Relaxed structures from a DFT study of a single O adatom on bare α-Al2O3(0001)

They can include metastable forms and reference structures, such as a clean host or a free molecule. Learned potentials proposed many of the starting structures, and made any amorphous part.

A clean slab (56 Al and 84 O atoms), relaxed in r2SCAN+rVV10 with the first 35 atoms held:
140
Lattice="12.5758 0 0 -6.2879 10.891 0 0 0 22.3" pbc="T T F"
Al 0.001 0 2
Al 8.085 1.556 2
Al 3.594 3.112 2
Al -0.897 4.668 2
Al 7.187 6.224 2
Al 2.696 7.78 2
Al -1.796 9.335 2
O 11.002 0.59 2.137
O 1.299 1.069 2.137
O 3.871 1.453 2.137
O 6.511 2.146 2.137
O 9.383 2.625 2.137
O -0.621 3.009 2.137
O 2.019 3.702 2.137
O 4.892 4.181 2.137
O 7.464 4.565 2.137
O -2.472 5.258 2.137
O 0.401 5.737 2.137
O 2.972 6.121 2.137
O 5.612 6.814 2.137
O -4.091 7.293 2.137
O -1.519 7.677 2.137
O 1.121 8.369 2.137
O 3.994 8.848 2.137
O 6.565 9.233 2.137
O -3.37 9.925 2.137
O -0.498 10.404 2.137
O 2.074 10.789 2.137
Al 5.391 1.038 3.002
Al 0.899 2.593 3.002
Al 8.984 4.149 3.002
Al 4.492 5.705 3.002
Al 0.001 7.261 3.002
Al -4.491 8.817 3.002
Al 3.594 10.373 3.002
Al 2.696 0.519 3.284
Al 10.78 2.075 3.284
Al 6.289 3.631 3.284
Al 1.797 5.186 3.284
Al -2.694 6.742 3.284
Al 5.391 8.298 3.284
Al 0.899 9.854 3.284
O 4.277 0.062 4.281
O 6.792 0.561 4.281
O 9.594 0.934 4.281
O -0.214 1.618 4.281
O 2.301 2.117 4.281
O 5.103 2.49 4.281
O 7.87 3.174 4.281
O 10.385 3.673 4.281
O 0.611 4.045 4.281
O 3.379 4.73 4.281
O 5.894 5.229 4.281
O 8.696 5.601 4.281
O -1.113 6.286 4.281
O 1.402 6.784 4.281
O 4.204 7.157 4.281
O 6.972 7.841 4.281
O -3.089 8.34 4.281
O -0.287 8.713 4.281
O 2.48 9.397 4.281
O 4.995 9.896 4.281
O -4.779 10.269 4.281
Al 0.001 0 5.176
Al 8.085 1.556 5.176
Al 3.594 3.112 5.176
Al -0.897 4.668 5.176
Al 7.187 6.224 5.176
Al 2.696 7.78 5.176
Al -1.796 9.335 5.176
Al 5.391 1.038 5.583
Al 0.899 2.593 5.583
Al 8.984 4.149 5.583
Al 4.492 5.705 5.583
Al 0.001 7.261 5.583
Al -4.491 8.817 5.583
Al 3.594 10.373 5.583
O 8.373 0.104 6.478
O 11.175 0.477 6.478
O 1.114 0.976 6.478
O 3.882 1.66 6.478
O 6.684 2.033 6.478
O 9.199 2.531 6.478
O -0.61 3.216 6.478
O 2.193 3.589 6.478
O 4.708 4.087 6.478
O 7.475 4.772 6.478
O -2.299 5.145 6.478
O 0.216 5.643 6.478
O 2.983 6.328 6.478
O 5.786 6.701 6.478
O 8.301 7.199 6.478
O -1.508 7.883 6.478
O 1.294 8.257 6.478
O 3.809 8.755 6.478
O 6.577 9.439 6.478
O -3.197 9.812 6.478
O -0.682 10.311 6.478
Al 2.696 0.519 7.475
Al 10.78 2.075 7.475
Al 6.289 3.631 7.475
Al 1.797 5.186 7.475
Al -2.694 6.742 7.475
Al 5.391 8.298 7.475
Al 0.899 9.854 7.475
Al 0.001 0 7.757
Al 8.085 1.556 7.757
Al 3.594 3.112 7.757
Al -0.897 4.668 7.757
Al 7.187 6.224 7.757
Al 2.696 7.78 7.757
Al -1.796 9.335 7.757
O 6.965 0.448 8.622
O 9.605 1.14 8.622
O -0.399 1.524 8.622
O 2.474 2.004 8.622
O 5.114 2.696 8.622
O 7.686 3.08 8.622
O -2.018 3.56 8.622
O 0.622 4.252 8.622
O 3.194 4.636 8.622
O 6.067 5.115 8.622
O 8.707 5.808 8.622
O -1.297 6.192 8.622
O 1.576 6.671 8.622
O 4.216 7.364 8.622
O 6.787 7.748 8.622
O -2.916 8.227 8.622
O -0.276 8.92 8.622
O 2.296 9.304 8.622
O 5.169 9.783 8.622
O -4.767 10.475 8.622
O -2.195 10.86 8.622
Al 5.391 1.038 8.762
Al 0.899 2.593 8.762
Al 8.984 4.149 8.762
Al 4.492 5.705 8.762
Al 0.001 7.261 8.762
Al -4.491 8.817 8.762
Al 3.594 10.373 8.762

A clean slab (56 Al and 84 O atoms), relaxed in rev-vdW-DF2 with the first 35 atoms held:
140
Lattice="12.5758 0 0 -6.2879 10.891 0 0 0 22.3" pbc="T T F"
Al 0.001 0 2
Al 8.085 1.556 2
Al 3.594 3.112 2
Al -0.897 4.668 2
Al 7.187 6.224 2
Al 2.696 7.78 2
Al -1.796 9.335 2
O 11.002 0.59 2.137
O 1.299 1.069 2.137
O 3.871 1.453 2.137
O 6.511 2.146 2.137
O 9.383 2.625 2.137
O -0.621 3.009 2.137
O 2.019 3.702 2.137
O 4.892 4.181 2.137
O 7.464 4.565 2.137
O -2.472 5.258 2.137
O 0.401 5.737 2.137
O 2.972 6.121 2.137
O 5.612 6.814 2.137
O -4.091 7.293 2.137
O -1.519 7.677 2.137
O 1.121 8.369 2.137
O 3.994 8.848 2.137
O 6.565 9.233 2.137
O -3.37 9.925 2.137
O -0.498 10.404 2.137
O 2.074 10.789 2.137
Al 5.391 1.038 3.002
Al 0.899 2.593 3.002
Al 8.984 4.149 3.002
Al 4.492 5.705 3.002
Al 0.001 7.261 3.002
Al -4.491 8.817 3.002
Al 3.594 10.373 3.002
Al 2.696 0.519 3.303
Al 10.78 2.075 3.303
Al 6.289 3.631 3.303
Al 1.797 5.186 3.303
Al -2.694 6.742 3.303
Al 5.391 8.298 3.303
Al 0.899 9.854 3.303
O 4.275 0.063 4.301
O 6.792 0.559 4.301
O 9.596 0.935 4.301
O -0.216 1.619 4.301
O 2.301 2.115 4.301
O 5.104 2.491 4.301
O 7.868 3.175 4.301
O 10.385 3.67 4.301
O 0.613 4.047 4.301
O 3.377 4.731 4.301
O 5.894 5.226 4.301
O 8.697 5.603 4.301
O -1.115 6.287 4.301
O 1.402 6.782 4.301
O 4.206 7.158 4.301
O 6.97 7.842 4.301
O -3.089 8.338 4.301
O -0.285 8.714 4.301
O 2.479 9.398 4.301
O 4.996 9.894 4.301
O -4.777 10.27 4.301
Al 0.001 0 5.2
Al 8.085 1.556 5.2
Al 3.594 3.112 5.2
Al -0.897 4.668 5.2
Al 7.187 6.224 5.2
Al 2.696 7.78 5.2
Al -1.796 9.335 5.2
Al 5.391 1.038 5.616
Al 0.899 2.593 5.616
Al 8.984 4.149 5.616
Al 4.492 5.705 5.616
Al 0.001 7.261 5.616
Al -4.491 8.817 5.616
Al 3.594 10.373 5.616
O 8.37 0.103 6.516
O 11.176 0.48 6.516
O 1.117 0.974 6.516
O 3.879 1.659 6.516
O 6.684 2.036 6.516
O 9.201 2.53 6.516
O -0.612 3.215 6.516
O 2.193 3.592 6.516
O 4.71 4.085 6.516
O 7.472 4.77 6.516
O -2.299 5.148 6.516
O 0.219 5.641 6.516
O 2.981 6.326 6.516
O 5.786 6.704 6.516
O 8.303 7.197 6.516
O -1.511 7.882 6.516
O 1.295 8.259 6.516
O 3.812 8.753 6.516
O 6.574 9.438 6.516
O -3.197 9.815 6.516
O -0.68 10.309 6.516
Al 2.696 0.519 7.518
Al 10.78 2.075 7.518
Al 6.289 3.631 7.518
Al 1.797 5.186 7.518
Al -2.694 6.742 7.518
Al 5.391 8.298 7.518
Al 0.899 9.854 7.518
Al 0.001 0 7.803
Al 8.085 1.556 7.803
Al 3.594 3.112 7.803
Al -0.897 4.668 7.803
Al 7.187 6.224 7.803
Al 2.696 7.78 7.803
Al -1.796 9.335 7.803
O 6.97 0.445 8.686
O 9.605 1.146 8.686
O -0.404 1.522 8.686
O 2.479 2.001 8.686
O 5.114 2.701 8.686
O 7.681 3.078 8.686
O -2.013 3.557 8.686
O 0.622 4.257 8.686
O 3.19 4.633 8.686
O 6.072 5.113 8.686
O 8.707 5.813 8.686
O -1.302 6.189 8.686
O 1.58 6.669 8.686
O 4.215 7.369 8.686
O 6.783 7.745 8.686
O -2.911 8.225 8.686
O -0.276 8.925 8.686
O 2.291 9.301 8.686
O 5.173 9.78 8.686
O -4.767 10.481 8.686
O -2.2 10.857 8.686
Al 5.391 1.038 8.847
Al 0.899 2.593 8.847
Al 8.984 4.149 8.847
Al 4.492 5.705 8.847
Al 0.001 7.261 8.847
Al -4.491 8.817 8.847
Al 3.594 10.373 8.847

A clean slab (56 Al and 84 O atoms), relaxed in PBEsol with the first 35 atoms held:
140
Lattice="12.5758 0 0 -6.2879 10.891 0 0 0 22.3" pbc="T T F"
Al 0.001 0 2
Al 8.085 1.556 2
Al 3.594 3.112 2
Al -0.897 4.668 2
Al 7.187 6.224 2
Al 2.696 7.78 2
Al -1.796 9.335 2
O 11.002 0.59 2.137
O 1.299 1.069 2.137
O 3.871 1.453 2.137
O 6.511 2.146 2.137
O 9.383 2.625 2.137
O -0.621 3.009 2.137
O 2.019 3.702 2.137
O 4.892 4.181 2.137
O 7.464 4.565 2.137
O -2.472 5.258 2.137
O 0.401 5.737 2.137
O 2.972 6.121 2.137
O 5.612 6.814 2.137
O -4.091 7.293 2.137
O -1.519 7.677 2.137
O 1.121 8.369 2.137
O 3.994 8.848 2.137
O 6.565 9.233 2.137
O -3.37 9.925 2.137
O -0.498 10.404 2.137
O 2.074 10.789 2.137
Al 5.391 1.038 3.002
Al 0.899 2.593 3.002
Al 8.984 4.149 3.002
Al 4.492 5.705 3.002
Al 0.001 7.261 3.002
Al -4.491 8.817 3.002
Al 3.594 10.373 3.002
Al 2.696 0.519 3.295
Al 10.78 2.075 3.295
Al 6.289 3.631 3.295
Al 1.797 5.186 3.295
Al -2.694 6.742 3.295
Al 5.391 8.298 3.295
Al 0.899 9.854 3.295
O 4.276 0.064 4.29
O 6.791 0.559 4.29
O 9.596 0.934 4.29
O -0.216 1.619 4.29
O 2.3 2.115 4.29
O 5.104 2.49 4.29
O 7.869 3.175 4.29
O 10.384 3.671 4.29
O 0.613 4.046 4.29
O 3.377 4.731 4.29
O 5.893 5.227 4.29
O 8.697 5.602 4.29
O -1.114 6.287 4.29
O 1.402 6.783 4.29
O 4.206 7.158 4.29
O 6.971 7.843 4.29
O -3.09 8.338 4.29
O -0.285 8.713 4.29
O 2.479 9.399 4.29
O 4.995 9.894 4.29
O -4.777 10.269 4.29
Al 0.001 0 5.189
Al 8.085 1.556 5.189
Al 3.594 3.112 5.189
Al -0.897 4.668 5.189
Al 7.187 6.224 5.189
Al 2.696 7.78 5.189
Al -1.796 9.335 5.189
Al 5.391 1.038 5.596
Al 0.899 2.593 5.596
Al 8.984 4.149 5.596
Al 4.492 5.705 5.596
Al 0.001 7.261 5.596
Al -4.491 8.817 5.596
Al 3.594 10.373 5.596
O 8.374 0.103 6.497
O 11.174 0.477 6.497
O 1.115 0.977 6.497
O 3.883 1.659 6.497
O 6.683 2.033 6.497
O 9.199 2.533 6.497
O -0.609 3.215 6.497
O 2.191 3.588 6.497
O 4.708 4.089 6.497
O 7.476 4.771 6.497
O -2.3 5.144 6.497
O 0.216 5.645 6.497
O 2.985 6.327 6.497
O 5.784 6.7 6.497
O 8.301 7.2 6.497
O -1.507 7.883 6.497
O 1.293 8.256 6.497
O 3.81 8.756 6.497
O 6.578 9.438 6.497
O -3.199 9.812 6.497
O -0.682 10.312 6.497
Al 2.696 0.519 7.503
Al 10.78 2.075 7.503
Al 6.289 3.631 7.503
Al 1.797 5.186 7.503
Al -2.694 6.742 7.503
Al 5.391 8.298 7.503
Al 0.899 9.854 7.503
Al 0.001 0 7.783
Al 8.085 1.556 7.783
Al 3.594 3.112 7.783
Al -0.897 4.668 7.783
Al 7.187 6.224 7.783
Al 2.696 7.78 7.783
Al -1.796 9.335 7.783
O 6.973 0.442 8.657
O 9.606 1.15 8.657
O -0.408 1.521 8.657
O 2.482 1.998 8.657
O 5.115 2.706 8.657
O 7.677 3.076 8.657
O -2.01 3.554 8.657
O 0.624 4.262 8.657
O 3.185 4.632 8.657
O 6.075 5.11 8.657
O 8.708 5.817 8.657
O -1.306 6.188 8.657
O 1.583 6.665 8.657
O 4.217 7.373 8.657
O 6.778 7.744 8.657
O -2.908 8.221 8.657
O -0.275 8.929 8.657
O 2.287 9.3 8.657
O 5.176 9.777 8.657
O -4.766 10.485 8.657
O -2.204 10.856 8.657
Al 5.391 1.038 8.754
Al 0.899 2.593 8.754
Al 8.984 4.149 8.754
Al 4.492 5.705 8.754
Al 0.001 7.261 8.754
Al -4.491 8.817 8.754
Al 3.594 10.373 8.754
